Relaxed structures from a DFT study of Ta(NH)F5 adsorbed on N-terminated ε-TaN(10-11)

They can include metastable forms and reference structures, such as a clean host or a free molecule. Learned potentials proposed many of the starting structures, and made any amorphous part.

A slab (F5HN49Ta49), relaxed in rev-vdW-DF2 with the first 56 atoms held:
104
Lattice="10.7408 0 0 0 10.4199 0 0 0 25" pbc="T T F"
N 3.712 1.023 6
N 9.083 3.628 6
N 3.712 6.233 6
N 9.083 8.838 6
Ta 5.541 0 6.553
Ta 0.17 2.605 6.553
Ta 5.541 5.21 6.553
Ta 0.17 7.815 6.553
Ta 2.224 0 6.961
N 7.594 0.559 6.961
Ta 7.594 2.605 6.961
N 2.224 3.164 6.961
Ta 2.224 5.21 6.961
N 7.594 5.769 6.961
Ta 7.594 7.815 6.961
N 2.224 8.374 6.961
Ta 9.648 0 7.369
Ta 4.277 2.605 7.369
Ta 9.648 5.21 7.369
Ta 4.277 7.815 7.369
N 0.735 1.023 7.922
N 6.106 3.628 7.922
N 0.735 6.233 7.922
N 6.106 8.838 7.922
N 5.292 1.023 8.447
N 10.662 3.628 8.447
N 5.292 6.233 8.447
N 10.662 8.838 8.447
Ta 7.12 0 9
Ta 1.75 2.605 9
Ta 7.12 5.21 9
Ta 1.75 7.815 9
Ta 3.803 0 9.408
N 9.174 0.559 9.408
Ta 9.174 2.605 9.408
N 3.803 3.164 9.408
Ta 3.803 5.21 9.408
N 9.174 5.769 9.408
Ta 9.174 7.815 9.408
N 3.803 8.374 9.408
Ta 0.486 0 9.816
Ta 5.857 2.605 9.816
Ta 0.486 5.21 9.816
Ta 5.857 7.815 9.816
N 2.315 1.023 10.369
N 7.685 3.628 10.369
N 2.315 6.233 10.369
N 7.685 8.838 10.369
N 6.872 1.023 10.894
N 1.501 3.628 10.894
N 6.872 6.233 10.894
N 1.501 8.838 10.894
Ta 8.7 0 11.447
Ta 3.33 2.605 11.447
Ta 8.7 5.21 11.447
Ta 3.33 7.815 11.447
N 0.011 0.549 11.841
N 5.384 3.174 11.842
N 5.381 8.369 11.838
Ta 5.392 10.41 11.833
Ta 0.013 2.592 11.856
Ta 5.392 5.209 11.856
N 0.015 5.758 11.861
Ta 0.026 7.797 11.852
Ta 7.421 2.595 12.299
Ta 2.068 5.216 12.269
Ta 7.447 7.812 12.253
Ta 2.075 10.414 12.263
N 3.913 1.024 12.78
N 9.257 3.626 12.812
N 3.895 6.233 12.787
N 9.284 8.833 12.791
N 8.405 6.202 13.323
N 3.068 8.834 13.343
N 8.435 0.961 13.449
N 3.021 3.615 13.373
Ta 10.402 0.001 13.899
Ta 4.912 2.62 13.868
Ta 10.348 5.234 13.934
Ta 4.98 7.831 13.907
Ta 1.465 2.565 14.231
N 1.667 0.553 14.327
N 6.934 3.204 14.318
N 1.633 5.831 14.317
Ta 1.508 7.838 14.266
N 7.029 8.329 14.282
Ta 6.904 5.253 14.358
Ta 6.91 10.324 14.379
Ta 3.771 0.053 14.587
Ta 3.692 5.283 14.649
Ta 9.111 7.818 14.591
Ta 9.114 2.641 14.685
N 5.361 6.26 15.12
N 0.029 3.587 15.152
N 10.733 8.805 15.155
N 5.457 1.075 15.276
N 4.444 3.653 15.807
H 3.626 3.145 16.188
F 7.718 10.128 16.157
F 8.175 2.225 16.436
F 6.85 4.502 16.461
Ta 6.036 2.63 16.623
F 4.607 1.822 17.594
F 6.691 2.8 18.383

A slab (F5HN49Ta49), relaxed in rev-vdW-DF2 with the first 56 atoms held:
104
Lattice="10.7408 0 0 0 10.4199 0 0 0 25" pbc="T T F"
N 3.712 1.023 6
N 9.083 3.628 6
N 3.712 6.233 6
N 9.083 8.838 6
Ta 5.541 0 6.553
Ta 0.17 2.605 6.553
Ta 5.541 5.21 6.553
Ta 0.17 7.815 6.553
Ta 2.224 0 6.961
N 7.594 0.559 6.961
Ta 7.594 2.605 6.961
N 2.224 3.164 6.961
Ta 2.224 5.21 6.961
N 7.594 5.769 6.961
Ta 7.594 7.815 6.961
N 2.224 8.374 6.961
Ta 9.648 0 7.369
Ta 4.277 2.605 7.369
Ta 9.648 5.21 7.369
Ta 4.277 7.815 7.369
N 0.735 1.023 7.922
N 6.106 3.628 7.922
N 0.735 6.233 7.922
N 6.106 8.838 7.922
N 5.292 1.023 8.447
N 10.662 3.628 8.447
N 5.292 6.233 8.447
N 10.662 8.838 8.447
Ta 7.12 0 9
Ta 1.75 2.605 9
Ta 7.12 5.21 9
Ta 1.75 7.815 9
Ta 3.803 0 9.408
N 9.174 0.559 9.408
Ta 9.174 2.605 9.408
N 3.803 3.164 9.408
Ta 3.803 5.21 9.408
N 9.174 5.769 9.408
Ta 9.174 7.815 9.408
N 3.803 8.374 9.408
Ta 0.486 0 9.816
Ta 5.857 2.605 9.816
Ta 0.486 5.21 9.816
Ta 5.857 7.815 9.816
N 2.315 1.023 10.369
N 7.685 3.628 10.369
N 2.315 6.233 10.369
N 7.685 8.838 10.369
N 6.872 1.023 10.894
N 1.501 3.628 10.894
N 6.872 6.233 10.894
N 1.501 8.838 10.894
Ta 8.7 0 11.447
Ta 3.33 2.605 11.447
Ta 8.7 5.21 11.447
Ta 3.33 7.815 11.447
N 0.01 0.546 11.848
Ta 0.022 2.585 11.841
Ta 5.387 10.416 11.842
N 5.385 3.166 11.856
Ta 5.394 5.204 11.852
N 10.739 5.764 11.864
Ta 0.013 7.804 11.863
N 5.389 8.375 11.854
Ta 7.444 2.61 12.261
Ta 2.056 5.204 12.262
Ta 7.444 7.817 12.279
Ta 2.068 10.417 12.253
N 3.9 1.025 12.788
N 9.282 3.614 12.811
N 3.904 6.229 12.787
N 9.261 8.831 12.811
N 8.429 1.011 13.345
N 3.048 3.611 13.33
N 3.054 8.825 13.317
N 8.4 6.189 13.398
Ta 4.977 2.633 13.925
Ta 4.985 7.839 13.937
Ta 10.346 10.4 13.921
Ta 10.336 5.182 13.959
Ta 6.848 0.032 14.25
Ta 1.505 2.567 14.235
Ta 1.515 7.835 14.232
N 1.629 0.554 14.307
N 6.988 3.172 14.268
N 1.634 5.811 14.301
N 6.967 8.477 14.255
Ta 6.884 5.186 14.449
Ta 3.716 0.043 14.593
Ta 3.704 5.267 14.597
Ta 9.064 2.597 14.656
Ta 9.054 7.812 14.698
N 0.06 3.528 15.12
N 0.028 8.795 15.13
N 5.348 0.987 15.157
N 5.271 6.238 15.169
N 10.068 6.226 15.835
F 7.733 6.713 15.963
H 0.218 6.418 16.314
F 6.941 4.561 16.605
F 8.716 2.881 16.686
Ta 8.902 4.959 16.893
F 10.36 4.4 17.933
F 8.326 6.009 18.334

A slab (F5HN49Ta49), relaxed in rev-vdW-DF2 with the first 56 atoms held:
104
Lattice="10.7408 0 0 0 10.4199 0 0 0 25" pbc="T T F"
N 3.712 1.023 6
N 9.083 3.628 6
N 3.712 6.233 6
N 9.083 8.838 6
Ta 5.541 0 6.553
Ta 0.17 2.605 6.553
Ta 5.541 5.21 6.553
Ta 0.17 7.815 6.553
Ta 2.224 0 6.961
N 7.594 0.559 6.961
Ta 7.594 2.605 6.961
N 2.224 3.164 6.961
Ta 2.224 5.21 6.961
N 7.594 5.769 6.961
Ta 7.594 7.815 6.961
N 2.224 8.374 6.961
Ta 9.648 0 7.369
Ta 4.277 2.605 7.369
Ta 9.648 5.21 7.369
Ta 4.277 7.815 7.369
N 0.735 1.023 7.922
N 6.106 3.628 7.922
N 0.735 6.233 7.922
N 6.106 8.838 7.922
N 5.292 1.023 8.447
N 10.662 3.628 8.447
N 5.292 6.233 8.447
N 10.662 8.838 8.447
Ta 7.12 0 9
Ta 1.75 2.605 9
Ta 7.12 5.21 9
Ta 1.75 7.815 9
Ta 3.803 0 9.408
N 9.174 0.559 9.408
Ta 9.174 2.605 9.408
N 3.803 3.164 9.408
Ta 3.803 5.21 9.408
N 9.174 5.769 9.408
Ta 9.174 7.815 9.408
N 3.803 8.374 9.408
Ta 0.486 0 9.816
Ta 5.857 2.605 9.816
Ta 0.486 5.21 9.816
Ta 5.857 7.815 9.816
N 2.315 1.023 10.369
N 7.685 3.628 10.369
N 2.315 6.233 10.369
N 7.685 8.838 10.369
N 6.872 1.023 10.894
N 1.501 3.628 10.894
N 6.872 6.233 10.894
N 1.501 8.838 10.894
Ta 8.7 0 11.447
Ta 3.33 2.605 11.447
Ta 8.7 5.21 11.447
Ta 3.33 7.815 11.447
N 0.006 0.546 11.848
N 5.381 3.175 11.841
Ta 0.022 7.797 11.849
N 5.383 8.362 11.848
Ta 0.014 2.59 11.852
Ta 5.387 5.21 11.859
N 0.017 5.76 11.863
Ta 5.4 10.404 11.855
Ta 7.436 2.605 12.264
Ta 2.072 5.213 12.276
Ta 7.44 7.806 12.264
Ta 2.07 10.414 12.265
N 3.911 1.023 12.795
N 9.267 3.63 12.801
N 3.894 6.232 12.8
N 9.275 8.827 12.792
N 8.395 6.198 13.345
N 3.058 8.83 13.337
N 8.425 0.99 13.381
N 3.025 3.594 13.378
Ta 4.94 2.615 13.886
Ta 10.356 5.217 13.934
Ta 4.979 7.823 13.918
Ta 10.358 10.417 13.921
Ta 1.446 2.564 14.225
N 6.961 3.193 14.224
N 1.641 0.558 14.327
N 1.636 5.814 14.321
Ta 1.504 7.824 14.27
N 7.012 8.388 14.311
Ta 6.868 10.379 14.256
Ta 6.904 5.215 14.368
Ta 3.74 0.026 14.596
Ta 9.099 7.84 14.598
Ta 9.082 2.626 14.685
Ta 3.707 5.253 14.669
N 5.364 6.245 15.127
N 5.419 1.025 15.213
N 0.004 3.575 15.15
N 0.006 8.787 15.152
N 4.423 3.597 15.786
H 3.571 3.097 16.096
F 8.181 2.275 16.437
F 6.806 4.381 16.405
Ta 5.957 2.518 16.893
F 6.582 0.839 17.565
F 4.307 1.933 17.648
F 6.299 3.28 18.561

A slab (F5HN49Ta49), relaxed in rev-vdW-DF2 with the first 56 atoms held:
104
Lattice="10.7408 0 0 0 10.4199 0 0 0 25" pbc="T T F"
N 3.712 1.023 6
N 9.083 3.628 6
N 3.712 6.233 6
N 9.083 8.838 6
Ta 5.541 0 6.553
Ta 0.17 2.605 6.553
Ta 5.541 5.21 6.553
Ta 0.17 7.815 6.553
Ta 2.224 0 6.961
N 7.594 0.559 6.961
Ta 7.594 2.605 6.961
N 2.224 3.164 6.961
Ta 2.224 5.21 6.961
N 7.594 5.769 6.961
Ta 7.594 7.815 6.961
N 2.224 8.374 6.961
Ta 9.648 0 7.369
Ta 4.277 2.605 7.369
Ta 9.648 5.21 7.369
Ta 4.277 7.815 7.369
N 0.735 1.023 7.922
N 6.106 3.628 7.922
N 0.735 6.233 7.922
N 6.106 8.838 7.922
N 5.292 1.023 8.447
N 10.662 3.628 8.447
N 5.292 6.233 8.447
N 10.662 8.838 8.447
Ta 7.12 0 9
Ta 1.75 2.605 9
Ta 7.12 5.21 9
Ta 1.75 7.815 9
Ta 3.803 0 9.408
N 9.174 0.559 9.408
Ta 9.174 2.605 9.408
N 3.803 3.164 9.408
Ta 3.803 5.21 9.408
N 9.174 5.769 9.408
Ta 9.174 7.815 9.408
N 3.803 8.374 9.408
Ta 0.486 0 9.816
Ta 5.857 2.605 9.816
Ta 0.486 5.21 9.816
Ta 5.857 7.815 9.816
N 2.315 1.023 10.369
N 7.685 3.628 10.369
N 2.315 6.233 10.369
N 7.685 8.838 10.369
N 6.872 1.023 10.894
N 1.501 3.628 10.894
N 6.872 6.233 10.894
N 1.501 8.838 10.894
Ta 8.7 0 11.447
Ta 3.33 2.605 11.447
Ta 8.7 5.21 11.447
Ta 3.33 7.815 11.447
N 5.383 3.172 11.843
Ta 0.024 7.799 11.849
N 5.382 8.368 11.839
Ta 5.391 10.414 11.847
N 0.007 0.548 11.854
Ta 0.013 2.595 11.852
Ta 5.396 5.209 11.863
N 0.015 5.759 11.862
Ta 7.423 2.594 12.306
Ta 2.076 5.216 12.267
Ta 7.442 7.808 12.257
Ta 2.068 10.413 12.258
N 3.897 1.022 12.777
N 9.26 3.632 12.81
N 3.899 6.23 12.796
N 9.282 8.837 12.805
N 8.414 6.214 13.349
N 3.06 8.828 13.334
N 8.43 0.987 13.42
N 3.025 3.613 13.36
Ta 10.398 0.021 13.92
Ta 4.895 2.614 13.873
Ta 10.363 5.24 13.935
Ta 4.973 7.841 13.903
Ta 1.465 2.578 14.223
Ta 1.51 7.819 14.248
N 1.647 0.562 14.312
N 1.652 5.811 14.315
N 6.992 8.361 14.283
Ta 6.844 10.371 14.306
N 6.944 3.158 14.366
Ta 6.908 5.25 14.361
Ta 3.744 0.037 14.584
Ta 9.082 7.866 14.609
Ta 9.123 2.634 14.679
Ta 3.712 5.253 14.662
N 0.046 3.596 15.144
N 5.364 6.265 15.118
N 0.047 8.8 15.123
N 5.398 1.06 15.254
F 8.508 9.878 15.616
N 4.476 3.586 15.772
H 3.699 3.17 16.309
F 6.983 4.576 16.42
Ta 6.262 2.612 16.457
F 8.432 2.535 16.592
F 6.618 1.04 17.48
F 5.626 3.211 18.138

A slab (F5HN49Ta49), relaxed in rev-vdW-DF2 with the first 56 atoms held:
104
Lattice="10.7408 0 0 0 10.4199 0 0 0 25" pbc="T T F"
N 3.712 1.023 6
N 9.083 3.628 6
N 3.712 6.233 6
N 9.083 8.838 6
Ta 5.541 0 6.553
Ta 0.17 2.605 6.553
Ta 5.541 5.21 6.553
Ta 0.17 7.815 6.553
Ta 2.224 0 6.961
N 7.594 0.559 6.961
Ta 7.594 2.605 6.961
N 2.224 3.164 6.961
Ta 2.224 5.21 6.961
N 7.594 5.769 6.961
Ta 7.594 7.815 6.961
N 2.224 8.374 6.961
Ta 9.648 0 7.369
Ta 4.277 2.605 7.369
Ta 9.648 5.21 7.369
Ta 4.277 7.815 7.369
N 0.735 1.023 7.922
N 6.106 3.628 7.922
N 0.735 6.233 7.922
N 6.106 8.838 7.922
N 5.292 1.023 8.447
N 10.662 3.628 8.447
N 5.292 6.233 8.447
N 10.662 8.838 8.447
Ta 7.12 0 9
Ta 1.75 2.605 9
Ta 7.12 5.21 9
Ta 1.75 7.815 9
Ta 3.803 0 9.408
N 9.174 0.559 9.408
Ta 9.174 2.605 9.408
N 3.803 3.164 9.408
Ta 3.803 5.21 9.408
N 9.174 5.769 9.408
Ta 9.174 7.815 9.408
N 3.803 8.374 9.408
Ta 0.486 0 9.816
Ta 5.857 2.605 9.816
Ta 0.486 5.21 9.816
Ta 5.857 7.815 9.816
N 2.315 1.023 10.369
N 7.685 3.628 10.369
N 2.315 6.233 10.369
N 7.685 8.838 10.369
N 6.872 1.023 10.894
N 1.501 3.628 10.894
N 6.872 6.233 10.894
N 1.501 8.838 10.894
Ta 8.7 0 11.447
Ta 3.33 2.605 11.447
Ta 8.7 5.21 11.447
Ta 3.33 7.815 11.447
N 0.004 0.545 11.841
Ta 0.017 2.589 11.848
N 5.384 3.167 11.841
Ta 0.023 7.797 11.849
N 5.384 8.369 11.84
Ta 5.399 10.406 11.839
Ta 5.398 5.204 11.865
N 0.018 5.76 11.857
Ta 7.431 2.592 12.305
Ta 2.078 5.219 12.273
Ta 7.441 7.816 12.266
Ta 2.062 10.407 12.252
N 3.899 1.015 12.776
N 9.267 3.626 12.809
N 3.905 6.23 12.798
N 9.277 8.83 12.791
N 8.397 6.202 13.341
N 3.058 8.826 13.321
N 8.438 0.989 13.415
N 3.031 3.608 13.37
Ta 4.9 2.613 13.862
Ta 10.378 5.233 13.924
Ta 4.982 7.833 13.909
Ta 10.37 10.418 13.913
Ta 1.479 2.551 14.212
N 1.638 0.536 14.321
N 1.655 5.828 14.315
Ta 1.511 7.832 14.267
N 7.018 8.397 14.319
Ta 6.876 10.384 14.325
N 6.949 3.143 14.379
Ta 6.909 5.234 14.367
Ta 3.71 0.034 14.579
Ta 9.111 7.832 14.594
Ta 9.154 2.641 14.694
Ta 3.723 5.261 14.667
N 0.082 3.605 15.121
N 5.376 6.265 15.117
N 5.329 1.043 15.154
N 0.004 8.791 15.155
N 4.522 3.604 15.803
H 3.736 3.079 16.219
F 7.409 0.724 16.279
F 6.83 4.55 16.443
Ta 6.249 2.579 16.556
F 8.549 2.768 16.561
F 4.867 1.702 17.543
F 6.809 2.87 18.326
